Relaxed structures: CdSe0.125Te0.875/Cd0.5Mg0.5Se0.5Te0.5 on MgTe(110)

Each layer is strained to the substrate's lattice, and an alloy is one quasirandom cell.

Bulk Cd0.5Mg0.5Se0.5Te0.5, strained in its (110) plane (8 Cd, 8 Mg, 8 Se and 8 Te atoms), relaxed in r2SCAN+rVV10:
32
Lattice="9.1245 0 0 0 12.904 0 0 0 8.6078" pbc="T T T"
Cd 9.048 0.045 1.082
Te 2.239 4.774 1.078
Te 6.882 4.808 1.109
Cd 4.549 6.437 1.061
Te 2.291 11.355 1.089
Se 6.831 11.397 1.082
Cd 0.013 6.55 1.162
Mg 4.679 12.881 1.203
Cd 6.925 9.762 3.24
Se 4.592 1.498 3.286
Se 9.095 1.529 3.318
Cd 2.283 2.966 3.263
Cd 6.839 3.04 3.325
Se 0.005 8.2 3.273
Te 4.557 8.162 3.297
Mg 2.158 9.688 3.332
Se 6.848 4.829 5.34
Cd 9.032 6.424 5.306
Se 2.247 11.389 5.319
Mg 4.561 12.735 5.28
Te 2.284 4.829 5.395
Mg 4.707 6.32 5.393
Se 6.875 11.436 5.378
Mg 0 12.845 5.388
Se 9.117 1.552 7.449
Cd 6.922 3.142 7.427
Mg 2.301 9.796 7.366
Te 4.552 1.548 7.499
Mg 2.136 3.034 7.516
Te 4.619 8.204 7.457
Te 9.087 8.239 7.495
Mg 6.843 9.953 7.519

A superlattice of the two layers (48 Cd, 16 Mg, 20 Se and 44 Te atoms), relaxed in r2SCAN:
128
Lattice="9.1245 0 0 0 12.904 0 0 0 35.6013" pbc="T T T"
Te 6.876 4.79 1.106
Cd 4.546 6.412 1.121
Cd 0.014 6.481 1.1
Te 2.245 11.339 1.086
Te 6.879 11.354 1.149
Cd 4.554 0.047 1.162
Cd 0.009 0.172 1.194
Te 2.245 4.752 1.151
Se 0.027 1.667 3.426
Cd 6.94 3.171 3.424
Te 0.019 8.03 3.448
Te 4.541 8.022 3.436
Cd 2.28 9.704 3.384
Cd 6.843 9.657 3.423
Te 4.54 1.675 3.46
Cd 2.19 3.268 3.555
Cd 9.122 0.103 5.605
Cd 4.566 0.017 5.728
Se 2.267 4.827 5.737
Te 6.856 4.832 5.703
Cd 0.094 6.385 5.742
Cd 4.467 6.365 5.724
Te 2.259 11.321 5.688
Te 6.866 11.313 5.705
Cd 2.272 3.319 7.943
Te 0.02 1.626 7.996
Te 4.542 1.642 8.027
Cd 6.851 3.241 8.018
Te 0.013 8.053 8.019
Te 4.55 8.053 8.005
Cd 2.273 9.727 8.019
Cd 6.852 9.706 8.03
Te 2.265 4.806 10.348
Te 6.859 4.815 10.348
Cd 4.556 6.441 10.325
Cd 0.006 6.473 10.343
Te 2.259 11.332 10.34
Cd 4.557 0.046 10.356
Cd 0.007 0.13 10.413
Te 6.866 11.325 10.363
Se 0.024 1.656 12.625
Cd 6.94 3.162 12.638
Te 4.548 8.037 12.638
Cd 2.284 9.698 12.63
Te 4.544 1.661 12.67
Cd 2.192 3.245 12.714
Te 0.015 8.039 12.678
Cd 6.841 9.672 12.665
Cd 9.12 0.103 14.804
Se 2.264 4.815 14.899
Te 6.856 4.824 14.916
Cd 4.468 6.355 14.903
Te 2.26 11.329 14.92
Te 6.863 11.324 14.949
Cd 4.565 0.034 14.964
Cd 0.089 6.387 14.972
Cd 2.286 3.29 17.095
Te 0.006 1.615 17.189
Cd 6.833 3.234 17.228
Te 4.56 8.068 17.17
Te 4.549 1.592 17.31
Te 9.123 8.08 17.252
Cd 2.278 9.738 17.256
Cd 6.842 9.757 17.308
Te 2.262 4.798 19.473
Cd 4.553 6.449 19.483
Se 6.823 11.351 19.49
Cd 9.046 12.882 19.511
Te 6.867 4.826 19.558
Cd 0.015 6.525 19.603
Te 2.314 11.343 19.572
Mg 4.697 12.857 19.574
Cd 2.288 2.926 21.62
Se 4.6 1.464 21.662
Se 9.095 1.503 21.732
Cd 6.841 3.017 21.736
Se 0.002 8.204 21.686
Te 4.547 8.171 21.714
Cd 6.914 9.764 21.666
Mg 2.149 9.679 21.798
Se 6.849 4.821 23.746
Cd 9.04 6.412 23.708
Mg 4.559 12.73 23.672
Te 2.29 4.802 23.759
Mg 4.707 6.3 23.781
Se 2.244 11.39 23.759
Se 6.87 11.433 23.804
Mg 9.12 12.837 23.799
Cd 6.921 3.135 25.833
Mg 2.297 9.794 25.797
Te 4.549 1.542 25.882
Se 9.12 1.545 25.854
Mg 2.137 3.02 25.892
Te 4.604 8.184 25.852
Te 9.091 8.233 25.891
Mg 6.832 9.918 25.916
Cd 9.055 0.031 28.091
Te 2.243 4.752 28.073
Te 6.882 4.806 28.117
Cd 4.543 6.431 28.075
Te 2.302 11.346 28.117
Se 6.833 11.382 28.064
Cd 0.023 6.537 28.159
Mg 4.691 12.868 28.176
Cd 6.918 9.749 30.22
Se 4.598 1.478 30.257
Se 9.098 1.515 30.333
Cd 2.291 2.953 30.27
Cd 6.841 3.03 30.326
Se 0.009 8.199 30.261
Te 4.544 8.154 30.321
Mg 2.149 9.689 30.361
Mg 4.557 12.723 32.247
Se 6.85 4.826 32.338
Cd 9.046 6.405 32.277
Se 2.245 11.384 32.339
Te 2.291 4.811 32.41
Mg 4.704 6.299 32.405
Se 6.871 11.427 32.35
Mg -0.001 12.842 32.404
Te 4.535 1.595 34.402
Cd 6.939 3.135 34.425
Mg 2.292 9.781 34.369
Mg 6.837 9.837 34.397
Se 0.01 1.557 34.466
Mg 2.126 3.042 34.546
Te 4.584 8.159 34.493
Te 9.107 8.203 34.462
